Relaxed structures from a DFT study of a Si dangling bond (backed by three N) near the interface of SiO2 on Si3N4

They can include metastable forms and reference structures, such as a clean host or a free molecule. Learned potentials proposed many of the starting structures, and made any amorphous part.

A reaction's end (H11N81O75Si97), relaxed in HSE06:
264
Lattice="11.3 0 0 0 11.3 0 0.0291 0.0511 25.4063" pbc="T T T"
O 6.303 10.148 0.142
Si 6.867 8.628 0.244
Si 3.217 9.73 0.31
O 10.496 10.589 0.327
O 9.012 5.899 0.36
N 1.793 6.476 0.353
N 10.718 7.871 0.437
Si 9.633 2.257 0.698
O 5 5.922 0.791
N 4.194 8.37 0.814
N 1.678 9.269 0.88
O 11.082 2.954 0.951
Si 1.153 2.031 1.064
Si 6.131 4.799 1.082
N 3.778 11.146 1.09
N 8.3 3.099 1.297
Si 3.481 3.838 1.331
Si 5.51 10.913 1.286
Si 10.01 6.617 1.41
N 6.269 1.04 1.624
O 2.557 2.549 1.681
N 5.091 3.517 1.726
N 9.265 0.876 1.83
N 6.627 7.966 1.829
Si 10.622 11.132 1.884
N 11.205 5.513 2.008
Si 1.525 6.138 1.974
Si 7.776 1.601 2.08
N 0.679 0.887 2.215
N 2.716 4.969 2.341
N 7.114 5.286 2.429
Si 5.034 8.42 2.376
Si 1.305 9.197 2.576
Si 5.519 2.16 2.725
Si 8.036 3.897 2.806
N 5.205 10.059 2.802
N 9.15 7.111 2.896
H 10.273 9.059 2.942
N 10.984 9.776 2.854
Si 3.756 11.023 2.885
Si 7.395 6.926 2.952
N 1.475 7.548 3.082
N 7.076 2.55 3.415
Si 10.98 4.62 3.46
H 3.618 6.896 3.469
N 2.384 10.186 3.512
N 4.307 1.269 3.632
N 0.875 3.425 3.741
N 9.491 3.849 3.741
N 4.403 7.488 3.687
Si 0.708 1.694 3.828
Si 2.378 4.239 3.849
H 9.73 1.876 4.1
N 10.465 1.28 4.446
Si 9.653 6.718 4.532
N 11.159 5.998 4.645
N 6.822 7.379 4.577
N 2.411 5.665 4.732
Si 1.342 6.918 4.726
N 1.959 1.14 4.901
N 3.428 3.523 4.994
Si 3.523 1.86 5.104
N 8.434 5.556 5.109
Si 1.892 10.716 5.098
H 7.418 2.461 5.2
Si 5.24 7.203 5.156
Si 9.028 4.023 5.458
N 0.324 10.41 5.671
Si 10.282 0.305 5.777
N 9.261 7.778 5.842
Si 7.782 6.849 5.917
N 8.062 2.711 5.96
Si 3.307 4.986 5.959
N 4.867 5.661 6.016
N 1.857 7.693 6.213
N 3.068 10.138 6.238
N 8.919 10.679 6.271
H 10.838 5.011 6.371
H 5.55 10.664 6.423
N 5.061 8.27 6.55
N 4.176 1.529 6.681
N 10.168 4.308 6.657
Si 3.353 8.519 6.795
Si 9.291 9.082 6.89
Si 4.277 11.127 6.968
N 10.729 0.847 7.315
N 2.283 5.165 7.371
Si 5.792 5.268 7.427
N 6.999 6.552 7.391
Si 0.351 10.635 7.377
Si 7.468 2.486 7.549
N 6.062 3.54 7.647
Si 1.833 6.787 7.741
N 7.69 9.159 7.731
Si 7.976 10.892 7.743
Si 6.324 8.132 7.845
N 6.793 0.867 7.912
N 10.756 9.28 7.947
N 1.629 0.205 8.137
Si 4.677 2.543 8.083
Si 10.253 3.792 8.245
N 0.586 3.154 8.268
N 3.167 7.687 8.324
Si 0.531 1.49 8.407
N 8.928 2.711 8.503
Si 1.958 4.06 8.628
N 4.212 10.841 8.695
N 4.906 5.539 8.846
N 3.267 3.083 8.877
N 0.586 6.947 8.938
Si 5.661 0.367 9.23
N 8.875 11.158 9.181
Si 0.24 8.6 9.294
Si 4.301 7.012 9.436
Si 2.591 10.967 9.427
N 5.62 8.143 9.458
Si 9.408 1.453 9.575
N 10.224 4.854 9.59
H 5.277 4.98 9.604
N 5.093 1.855 9.703
N 1.691 9.545 9.858
N 11.088 1.261 9.965
H 9.378 4.827 10.138
N 1.711 4.829 10.159
Si 0.25 5.738 10.2
N 6.466 10.646 10.291
Si 3.563 2.293 10.41
N 2.407 0.991 10.661
Si 8.051 11.177 10.671
Si 5.872 9.136 10.836
N 10.908 8.678 10.886
N 8.442 1.573 10.972
N 3.867 6.489 11.027
H 8.804 7.036 11.032
Si 2.93 5.019 11.344
Si 0.652 0.854 11.364
Si 1.176 9.207 11.457
N 3.67 3.473 11.705
N 11.173 6.25 11.836
Si 9.977 7.534 11.763
O 7.055 8.742 11.912
N 4.479 9.166 11.906
N 8.709 10.755 12.224
Si 3.769 7.633 12.31
N 0.952 10.672 12.266
N 2.043 8.013 12.391
Si 9.085 1.167 12.482
N 10.79 1.588 12.588
O 2.238 5.417 12.772
O 5.604 4.735 12.932
Si 1.159 6.616 12.927
Si 7.445 9.934 12.992
N 6.095 11.058 13.023
Si 4.528 3.531 13.248
N 9.612 8.163 13.313
Si 4.621 10.236 13.305
H 10.179 8.98 13.511
O 3.273 11.116 13.505
O 5.411 2.237 13.583
O 8.043 1.638 13.66
N 4.661 7.051 13.746
Si 1.712 10.743 13.785
Si 6.513 1.142 13.944
Si 6.013 5.96 13.908
O 7.459 6.75 13.885
Si 0.119 1.878 14.127
O 1.176 3.087 14.2
O 0.845 6.886 14.506
Si 8.414 7.939 14.513
O 0.942 0.57 14.61
O 3.596 3.728 14.606
N 7.575 9.44 14.641
O 1.523 9.427 14.67
N 4.857 9.544 14.888
O 10.252 2.138 15.19
Si 4.526 7.917 15.235
O 6.203 5.161 15.316
Si 2.243 3.291 15.416
O 6.4 0.529 15.457
Si 1.539 8.023 15.45
Si 6.292 10.192 15.62
O 3.058 7.629 15.821
O 9.115 7.76 15.954
O 2.421 1.879 16.247
O 5.639 7.398 16.321
O 1.536 4.371 16.451
Si 6.338 5.969 16.706
Si 10.246 1.983 16.79
O 10.51 5.801 16.83
O 0.833 8.243 16.876
O 8.758 1.545 17.165
Si 9.303 6.792 17.232
O 6.16 9.968 17.232
O 0.093 0.965 17.271
O 7.829 6.1 17.328
Si 1.698 0.898 17.373
Si 0.215 4.667 17.391
O 10.582 3.368 17.507
O 1.972 10.577 17.486
O 5.481 5.125 17.741
Si 1.225 9.253 18.096
O 4.694 2.795 18.386
Si 7.982 1.786 18.549
O 7.286 3.248 18.593
Si 5.844 10.77 18.611
O 6.847 0.698 18.706
O 2.275 1.571 18.732
Si 5.813 3.912 18.737
O 9.661 7.513 18.652
O 11.099 9.693 18.732
O 4.392 0.164 18.758
O 0.593 5.079 18.891
Si 3.838 1.642 19.135
O 2.101 8.402 19.19
Si 9.982 8.843 19.543
O 9.056 1.495 19.711
O 8.566 9.574 19.776
O 6.042 9.835 19.925
O 5.75 4.632 20.174
O 3.84 6.567 20.212
Si 0.741 4.965 20.491
Si 2.506 7.47 20.474
O 3.925 2.103 20.678
O 1.845 3.808 20.724
O 1.314 6.436 20.909
Si 7.373 9.84 20.854
Si 4.843 5.614 21.08
O 10.606 8.744 21.05
Si 8.971 0.986 21.243
O 10.657 4.541 21.28
Si 3.137 3.24 21.51
O 7.668 11.322 21.492
O 10.238 0.056 21.611
O 2.87 8.451 21.722
O 8.967 2.402 22.032
O 3.999 4.539 21.956
O 5.793 6.533 21.981
O 7.265 8.709 22.008
Si 10.836 9.952 22.138
O 1.113 10.258 22.37
Si 10.043 3.551 22.452
O 2.661 2.465 22.819
Si 6.809 7.403 22.876
O 11.286 2.689 22.996
Si 2.183 9.202 22.967
O 8.088 6.488 23.28
O 10.129 9.458 23.5
Si 1.406 2.946 23.682
O 9.324 4.33 23.68
O 1.452 4.623 23.752
O 1.271 8.145 23.798
O 3.673 6.547 24.015
O 3.214 9.825 24.064
Si 8.332 5.363 24.434
N 6.11 7.788 24.393
Si 2.537 5.507 24.588
H 9.543 1.829 24.731
O 1.497 1.895 24.911
O 6.925 4.765 25.02
Si 4.705 7.167 25.138
Si 9.957 9.269 25.09
O 3.349 4.24 25.19
Si 1.073 7.993 25.389
O 8.439 8.886 25.356

A reaction's end (H11N81O75Si97), relaxed in HSE06:
264
Lattice="11.3 0 0 0 11.3 0 0.0291 0.0511 25.4063" pbc="T T T"
O 6.303 10.145 0.142
Si 6.869 8.626 0.245
N 1.793 6.472 0.349
Si 3.218 9.729 0.309
O 10.498 10.588 0.326
O 9.011 5.9 0.362
N 10.72 7.869 0.437
Si 9.633 2.254 0.695
O 5 5.921 0.792
N 4.195 8.368 0.814
O 11.083 2.95 0.946
N 1.679 9.268 0.878
Si 1.154 2.028 1.062
Si 6.132 4.798 1.083
N 3.78 11.144 1.091
N 8.301 3.097 1.294
Si 3.483 3.834 1.327
Si 5.51 10.91 1.287
Si 10.011 6.616 1.411
N 6.27 1.037 1.623
O 2.558 2.546 1.679
N 5.092 3.514 1.724
N 9.265 0.874 1.828
N 6.629 7.964 1.829
Si 10.622 11.13 1.883
N 11.205 5.51 2.007
Si 1.525 6.135 1.969
Si 7.777 1.599 2.078
N 0.679 0.884 2.214
N 2.717 4.965 2.336
N 7.115 5.284 2.429
Si 5.035 8.417 2.375
Si 1.305 9.195 2.574
Si 5.52 2.157 2.723
Si 8.037 3.895 2.804
N 5.206 10.055 2.803
N 9.152 7.109 2.898
H 10.274 9.057 2.944
N 10.985 9.774 2.853
Si 3.757 11.019 2.886
Si 7.397 6.924 2.953
N 1.475 7.545 3.075
N 7.076 2.548 3.412
Si 10.98 4.618 3.459
H 3.631 6.879 3.464
N 2.384 10.183 3.512
N 4.308 1.265 3.632
N 0.875 3.422 3.739
N 9.491 3.847 3.74
N 4.405 7.484 3.686
Si 0.708 1.691 3.827
Si 2.379 4.234 3.842
H 9.732 1.876 4.103
N 10.466 1.277 4.446
Si 9.656 6.717 4.535
N 11.162 5.996 4.645
N 6.825 7.377 4.577
N 2.414 5.661 4.724
Si 1.346 6.915 4.717
N 1.959 1.138 4.9
N 3.431 3.519 4.986
Si 3.524 1.856 5.102
N 8.439 5.555 5.113
Si 1.891 10.713 5.098
H 7.411 2.461 5.197
Si 5.244 7.202 5.155
Si 9.027 4.018 5.457
N 0.324 10.406 5.673
Si 10.282 0.304 5.779
N 9.263 7.777 5.846
Si 3.312 4.982 5.949
Si 7.784 6.848 5.92
N 8.056 2.71 5.956
N 4.869 5.659 6.014
N 1.867 7.694 6.2
N 3.07 10.14 6.237
N 8.918 10.68 6.272
H 10.839 5.001 6.374
H 5.546 10.662 6.431
N 5.066 8.269 6.548
N 4.174 1.529 6.681
N 10.169 4.295 6.656
Si 3.36 8.522 6.789
Si 9.289 9.083 6.894
Si 4.274 11.128 6.973
N 10.733 0.846 7.314
N 2.284 5.161 7.36
Si 5.791 5.267 7.428
N 7.001 6.549 7.393
Si 0.35 10.631 7.38
Si 7.465 2.483 7.546
N 6.061 3.539 7.648
Si 1.845 6.79 7.72
N 7.687 9.16 7.729
Si 7.973 10.893 7.743
Si 6.327 8.13 7.85
N 6.788 0.866 7.912
N 10.749 9.284 7.954
N 1.628 0.198 8.143
Si 4.678 2.541 8.084
Si 10.255 3.777 8.244
N 0.586 3.148 8.287
N 3.17 7.688 8.317
Si 0.529 1.482 8.416
N 8.926 2.703 8.494
Si 1.963 4.057 8.617
N 4.206 10.84 8.7
N 4.903 5.539 8.846
N 3.266 3.079 8.875
N 0.594 6.963 8.908
Si 5.657 0.365 9.232
N 8.87 11.16 9.182
Si 0.228 8.604 9.307
Si 4.302 7.015 9.433
Si 2.586 10.96 9.436
N 5.615 8.147 9.458
Si 9.4 1.455 9.58
N 10.236 4.839 9.591
H 5.29 4.993 9.606
N 5.09 1.853 9.706
H 9.342 5.257 9.831
N 1.679 9.546 9.872
N 11.08 1.254 9.969
N 1.715 4.842 10.145
Si 0.265 5.759 10.124
N 6.463 10.645 10.291
Si 3.559 2.29 10.41
N 2.4 0.99 10.666
Si 8.046 11.177 10.672
Si 5.87 9.136 10.839
N 10.938 8.577 10.91
N 8.434 1.574 10.973
N 3.864 6.493 11.025
Si 2.932 5.024 11.341
Si 0.646 0.849 11.367
Si 1.148 9.195 11.467
Si 9.648 7.533 11.578
N 3.66 3.474 11.702
N 11.183 6.167 11.862
O 7.031 8.748 11.933
N 4.468 9.173 11.903
H 10.752 5.307 12.207
N 8.706 10.757 12.222
Si 3.778 7.636 12.308
N 0.937 10.667 12.271
N 2.041 8.005 12.387
Si 9.078 1.166 12.482
N 10.785 1.595 12.59
O 2.247 5.417 12.782
O 5.59 4.743 12.931
Si 1.196 6.638 12.962
Si 7.449 9.935 13.002
N 6.095 11.063 13.025
Si 4.522 3.533 13.247
N 9.58 8.135 13.252
Si 4.621 10.242 13.305
H 10.232 8.884 13.451
O 3.268 11.117 13.501
O 5.408 2.243 13.582
O 8.04 1.642 13.661
N 4.651 7.056 13.748
Si 1.708 10.743 13.784
Si 6.51 1.146 13.946
Si 6.005 5.964 13.911
O 7.44 6.757 13.911
Si 0.112 1.872 14.132
O 1.159 3.094 14.205
O 0.849 6.887 14.527
Si 8.43 7.948 14.489
O 0.943 0.57 14.612
O 3.585 3.725 14.602
N 7.577 9.448 14.65
O 1.526 9.425 14.668
N 4.856 9.551 14.889
O 10.245 2.133 15.194
Si 4.526 7.925 15.238
O 6.177 5.157 15.319
Si 2.236 3.292 15.418
O 6.396 0.537 15.46
Si 1.543 8.036 15.47
Si 6.295 10.197 15.622
O 3.059 7.638 15.833
O 9.147 7.771 15.93
O 2.417 1.881 16.245
O 5.637 7.404 16.323
O 1.535 4.373 16.454
Si 6.34 5.976 16.699
Si 10.242 1.984 16.795
O 10.519 5.807 16.826
O 0.831 8.255 16.889
O 8.756 1.545 17.172
Si 9.313 6.808 17.211
O 6.159 9.975 17.235
O 0.093 0.971 17.277
O 7.839 6.113 17.3
Si 1.698 0.905 17.378
Si 0.214 4.67 17.394
O 10.577 3.374 17.504
O 1.974 10.585 17.494
O 5.498 5.141 17.754
Si 1.225 9.264 18.11
O 4.699 2.805 18.383
Si 7.982 1.789 18.556
O 7.291 3.253 18.6
O 9.663 7.526 18.637
Si 5.843 10.775 18.613
O 6.845 0.703 18.715
O 2.278 1.584 18.731
Si 5.819 3.919 18.741
O 11.1 9.706 18.743
O 4.391 0.173 18.757
O 0.59 5.08 18.894
Si 3.842 1.652 19.133
O 2.102 8.408 19.198
Si 9.978 8.848 19.54
O 9.058 1.495 19.716
O 8.561 9.577 19.775
O 6.038 9.84 19.928
O 5.75 4.629 20.183
O 3.84 6.566 20.213
Si 0.74 4.966 20.495
Si 2.508 7.471 20.478
O 3.931 2.112 20.676
O 1.845 3.811 20.725
O 1.314 6.438 20.911
Si 7.37 9.842 20.855
O 10.599 8.741 21.049
Si 4.842 5.615 21.083
Si 8.971 0.985 21.247
O 10.657 4.541 21.284
Si 3.138 3.243 21.511
O 7.667 11.323 21.496
O 10.237 0.055 21.615
O 2.874 8.45 21.725
O 8.966 2.402 22.036
O 3.996 4.543 21.961
O 5.792 6.536 21.983
O 7.265 8.71 22.009
Si 10.835 9.948 22.137
O 1.113 10.253 22.366
Si 10.043 3.55 22.455
O 2.661 2.462 22.816
Si 6.81 7.404 22.877
O 11.286 2.687 22.997
Si 2.183 9.202 22.967
O 8.089 6.487 23.28
O 10.13 9.454 23.5
Si 1.407 2.942 23.68
O 9.326 4.331 23.683
O 1.454 4.62 23.75
O 1.272 8.144 23.797
O 3.675 6.546 24.014
O 3.214 9.826 24.064
Si 8.333 5.363 24.435
N 6.112 7.786 24.395
Si 2.539 5.505 24.585
H 9.542 1.825 24.728
O 1.501 1.891 24.91
O 6.925 4.765 25.021
Si 4.707 7.165 25.138
Si 9.959 9.267 25.09
O 3.353 4.237 25.186
Si 1.074 7.991 25.388
O 8.441 8.886 25.358
